Relaxed structures from a DFT study of the C54 TiSi2(001) / 4 atomic planes of hcp Ru(0001) / C54 TiSi2(001) junction

They can include metastable forms and reference structures, such as a clean host or a free molecule. Learned potentials proposed many of the starting structures, and made any amorphous part.

The stack (12 Ru, 20 Si and 10 Ti atoms), relaxed in r2SCAN under constraints:
42
Lattice="4.7329 0 0 2.3522 4.107 0 0 0 41" pbc="T T F"
Si 3.517 0.667 6.5
Ti 1.176 2.054 6.5
Si 3.568 3.44 6.5
Ti 0 0 8.634
Si 2.392 1.387 8.634
Si 4.693 2.72 8.634
Ti 2.366 0.003 10.777
Si 4.77 1.397 10.788
Si 2.316 2.715 10.793
Si 1.143 0.633 12.908
Si 5.931 3.461 12.917
Ti 3.541 2.046 12.954
Ti 5.813 2.046 14.998
Si 3.425 0.681 15.17
Si 3.469 3.351 15.173
Ru 4.97 0.578 17.075
Ru 4.962 3.305 17.118
Ru 2.576 1.938 17.162
Ru 5.743 1.941 19.234
Ru 3.385 0.58 19.262
Ru 3.373 3.313 19.262
Ru 4.965 0.58 21.334
Ru 4.954 3.312 21.333
Ru 2.596 1.952 21.361
Ru 5.762 1.954 23.434
Ru 3.377 0.588 23.478
Ru 3.368 3.314 23.52
Si 4.87 0.541 25.422
Si 4.913 3.211 25.425
Ti 2.525 1.845 25.598
Ti 4.798 1.845 27.642
Si 2.408 0.43 27.678
Si 2.463 3.258 27.688
Si 1.29 1.176 29.803
Si 3.568 2.494 29.807
Ti 5.973 3.889 29.818
Si 3.645 1.17 31.961
Si 5.947 2.504 31.961
Ti 3.606 3.891 31.961
Si 4.77 0.451 34.095
Ti 2.429 1.837 34.095
Si 4.822 3.224 34.095

The stack (12 Ru, 20 Si and 10 Ti atoms), relaxed in r2SCAN under constraints:
42
Lattice="4.7329 0 0 2.3522 4.107 0 0 0 41" pbc="T T F"
Si 3.517 0.667 6.5
Ti 1.176 2.054 6.5
Si 3.568 3.44 6.5
Ti 0 0 8.634
Si 2.392 1.387 8.634
Si 4.693 2.72 8.634
Ti 2.367 0.003 10.776
Si 4.771 1.397 10.787
Si 2.316 2.714 10.793
Si 1.145 0.635 12.906
Si 5.935 3.462 12.916
Ti 3.544 2.047 12.953
Ti 5.816 2.047 14.996
Si 3.436 0.691 15.173
Si 3.472 3.36 15.174
Ru 4.987 0.616 17.084
Ru 4.978 3.34 17.112
Ru 2.59 1.975 17.155
Ru 5.755 1.975 19.233
Ru 3.404 0.613 19.258
Ru 3.387 3.351 19.257
Ru 2.601 1.98 21.333
Ru 4.968 3.344 21.331
Ru 4.975 0.617 21.358
Ru 3.385 3.362 23.438
Ru 3.403 0.608 23.481
Ru 5.757 1.971 23.504
Si 2.641 1.915 25.42
Si 4.92 3.277 25.426
Ti 4.948 0.532 25.579
Si 1.441 1.19 27.71
Ti 3.805 2.503 27.663
Si 6.165 3.822 27.696
Ti 2.619 0.443 29.846
Si 5.018 1.81 29.843
Si 2.571 3.183 29.832
Ti 4.984 0.443 32.009
Si 2.644 1.829 32.009
Si 4.945 3.163 32.009
Si 3.769 1.11 34.142
Ti 6.161 2.496 34.142
Si 3.82 3.883 34.142

The stack (12 Ru, 20 Si and 10 Ti atoms), relaxed in r2SCAN under constraints:
42
Lattice="4.7329 0 0 2.3522 4.107 0 0 0 41" pbc="T T F"
Si 3.517 0.667 6.5
Ti 1.176 2.054 6.5
Si 3.568 3.44 6.5
Ti 0 0 8.634
Si 2.392 1.387 8.634
Si 4.693 2.72 8.634
Si 4.771 1.384 10.783
Si 2.315 2.72 10.784
Ti 4.719 4.106 10.786
Si 1.154 0.654 12.921
Ti 3.548 2.058 12.91
Si 5.942 3.46 12.919
Ti 5.91 2.057 15.045
Si 3.475 0.741 15.095
Si 3.626 3.397 15.101
Ru 7.056 4.063 16.956
Ru 2.344 1.311 17.225
Ru 4.694 2.704 17.226
Ru 3.941 1.344 19.291
Ru 1.572 2.722 19.286
Ru 3.918 4.083 19.312
Ru 2.345 1.337 21.381
Ru 4.709 2.715 21.376
Ru 2.35 4.083 21.356
Ru 3.955 1.355 23.441
Ru 6.305 2.748 23.443
Ru 3.945 4.102 23.711
Si 5.019 0.656 25.566
Ti 2.736 1.998 25.622
Si 5.17 3.312 25.572
Si 2.705 0.593 27.748
Si 2.76 3.399 27.747
Ti 5.099 1.994 27.757
Si 1.597 1.331 29.883
Si 3.874 2.668 29.883
Ti 6.279 4.053 29.881
Si 3.952 1.331 32.033
Si 6.253 2.665 32.033
Ti 3.912 4.051 32.033
Si 5.077 0.611 34.167
Ti 2.736 1.998 34.167
Si 5.128 3.384 34.167

One of the parted halves (12 Ru, 10 Si and 5 Ti atoms), relaxed in r2SCAN with the first 6 atoms held:
27
Lattice="4.7329 0 0 2.3522 4.107 0 0 0 41" pbc="T T F"
Si 3.517 0.667 6.5
Ti 1.176 2.054 6.5
Si 3.568 3.44 6.5
Ti 0 0 8.634
Si 2.392 1.387 8.634
Si 4.693 2.72 8.634
Ti 2.363 0 10.786
Si 4.768 1.385 10.785
Si 2.31 2.722 10.785
Si 1.148 0.654 12.922
Ti 3.542 2.058 12.909
Si 5.935 3.462 12.922
Si 3.482 0.753 15.103
Ti 5.91 2.057 15.052
Si 3.626 3.398 15.103
Ru 2.312 4.035 16.951
Ru 2.326 1.284 17.214
Ru 4.669 2.676 17.219
Ru 3.915 1.324 19.297
Ru 1.546 2.691 19.29
Ru 3.901 4.058 19.305
Ru 2.332 1.319 21.404
Ru 4.697 2.686 21.403
Ru 7.055 4.059 21.39
Ru 3.907 1.313 23.428
Ru 1.54 2.688 23.43
Ru 3.905 4.049 23.427

One of the parted halves (10 Si and 5 Ti atoms), relaxed in r2SCAN with the first 6 atoms held:
15
Lattice="4.7329 0 0 2.3522 4.107 0 0 0 41" pbc="T T F"
Si 3.952 1.331 32.033
Si 6.253 2.665 32.033
Ti 3.912 4.051 32.033
Si 5.077 0.611 34.167
Ti 2.736 1.998 34.167
Si 5.128 3.384 34.167
Si 0.35 0.552 25.614
Ti 2.736 1.997 25.608
Si 5.12 3.442 25.615
Ti 5.102 1.997 27.731
Si 2.704 0.607 27.755
Si 2.766 3.388 27.756
Si 1.592 1.34 29.889
Si 3.88 2.656 29.889
Ti 6.278 4.052 29.891
